Relaxed crystal structures

Li3N (P6/mmm), relaxed in PBE:
{"group": "P6/mmm", "cell": {"a": 3.634, "c": 3.865}, "sites": [["Li", "1a", 0, 0, 0], ["Li", "2d", "1/3", "2/3", 0.5], ["N", "1b", 0, 0, 0.5]]}

Li3N (P63/mmc), relaxed in PBE:
{"group": "P6_3/mmc", "cell": {"a": 3.555, "c": 6.314}, "sites": [["N", "2c", "1/3", "2/3", 0.25], ["Li", "2b", 0, 0, 0.25], ["Li", "4f", "1/3", "2/3", 0.576]]}

Li5SiN3 (C2221), relaxed in PBE:
{"group": "C222_1", "cell": {"a": 13.93, "b": 4.81, "c": 4.699}, "sites": [["Si", "4a", 0.9183, 0, 0], ["Li", "4a", 0.0942, 0, 0], ["Li", "4a", 0.2565, 0, 0], ["Li", "4a", 0.4213, 0, 0], ["Li", "4a", 0.582, 0, 0], ["Li", "4a", 0.7437, 0, 0], ["N", "4b", 0, 0.8057, 0.25], ["N", "8c", 0.8467, 0.2243, 0.2056]]}

Li4BeN2 (R-3m), relaxed in PBE:
{"group": "R-3m", "cell": {"a": 3.615, "c": 17.459}, "sites": [["Be", "3a", 0, 0, 0], ["N", "6c", 0, 0, 0.0879], ["Li", "6c", 0, 0, 0.204], ["Li", "6c", 0, 0, 0.4071]]}

LiBeN (P21/c), relaxed in PBE:
{"group": "P2_1/c", "cell": {"a": 4.617, "b": 4.444, "c": 4.734, "beta": 96.4}, "sites": [["N", "4e", 0.2177, 0.0474, 0.2084], ["Be", "4e", 0.0664, 0.3134, 0.39], ["Li", "4e", 0.4479, 0.7565, 0.479]]}

LiBeN (P21/c), relaxed in PBE:
{"group": "P2_1/c", "cell": {"a": 4.548, "b": 4.749, "c": 5.805, "beta": 125.04}, "sites": [["N", "4e", 0.1512, 0.1957, 0.1995], ["Be", "4e", 0.0803, 0.1078, 0.8924], ["Li", "4e", 0.3246, 0.5424, 0.0897]]}

Li4BeN2 (Pnnm), relaxed in PBE:
{"group": "Pnnm", "cell": {"a": 5.892, "b": 5.948, "c": 3.698}, "sites": [["Be", "2a", 0, 0, 0], ["N", "4g", 0.2297, 0.1227, 0], ["Li", "4g", 0.5721, 0.1946, 0], ["Li", "4g", 0.2312, 0.4667, 0]]}

Li6AlN3 (C2/m), relaxed in PBE:
{"group": "C2/m", "cell": {"a": 5.87, "b": 10.308, "c": 6.071, "beta": 104.86}, "sites": [["Al", "4i", 0.142, 0, 0.8654], ["N", "4i", 0.2088, 0, 0.1898], ["N", "8j", 0.2477, 0.1558, 0.7326], ["Li", "4i", 0.5553, 0, 0.3129], ["Li", "8j", 0.1327, 0.1378, 0.3751], ["Li", "8j", 0.3735, 0.182, 0.1104], ["Li", "4h", 0, 0.2952, 0.5]]}

Li6BN3 (R-3c), relaxed in PBE:
{"group": "R-3c", "cell": {"a": 5.576, "c": 18.515}, "sites": [["B", "6a", 0, 0, 0.25], ["N", "18e", 0.2711, 0, 0.25], ["Li", "36f", 0.5793, -0.0438, 0.3019]]}

Li6BN3 (R-3c), relaxed in PBE:
{"group": "R-3c", "cell": {"a": 9.387, "c": 6.432}, "sites": [["B", "6a", 0, 0, 0.25], ["N", "18e", 0.1625, 0, 0.25], ["Li", "36f", 0.7568, 0.9455, 0.4335]]}

Li5SiN3 (C2/m), relaxed in PBE:
{"group": "C2/m", "cell": {"a": 5.752, "b": 9.861, "c": 5.879, "beta": 106.83}, "sites": [["Si", "4i", 0.1331, 0, 0.8631], ["N", "4i", 0.1978, 0, 0.1887], ["N", "8j", 0.2377, 0.1476, 0.7576], ["Li", "4i", 0.586, 0, 0.3514], ["Li", "8j", 0.1357, 0.169, 0.383], ["Li", "8j", 0.3815, 0.1783, 0.1232]]}

Li5SiN3 (C2/m), relaxed in PBE:
{"group": "C2/m", "cell": {"a": 4.801, "b": 14.161, "c": 4.795, "beta": 94.46}, "sites": [["Si", "4g", 0, 0.0891, 0], ["N", "4i", 0.1908, 0, 0.8111], ["N", "8j", 0.2243, 0.1555, 0.2285], ["Li", "4g", 0, 0.2611, 0], ["Li", "4g", 0, 0.4207, 0], ["Li", "4h", 0, 0.0801, 0.5], ["Li", "4h", 0, 0.2452, 0.5], ["Li", "4h", 0, 0.412, 0.5]]}

Li5SiN3 (C2), relaxed in PBE:
{"group": "C2", "cell": {"a": 10.96, "b": 4.834, "c": 6.556, "beta": 108.46}, "sites": [["Si", "4c", 0.6769, 0, 0.8425], ["N", "4c", 0.6874, 0.2505, 0.0641], ["N", "4c", 0.6883, 0.1866, 0.6203], ["N", "4c", 0.5331, 0.8165, 0.7737], ["Li", "4c", 0.6594, 0.4977, 0.8057], ["Li", "4c", 0.824, -0.1006, 0.639], ["Li", "4c", 0.8457, 0.4254, 0.6753], ["Li", "2a", 0, 0.0885, 0], ["Li", "2a", 0, 0.5748, 0], ["Li", "2b", 0, 0.1146, 0.5], ["Li", "2b", 0, 0.5673, 0.5]]}
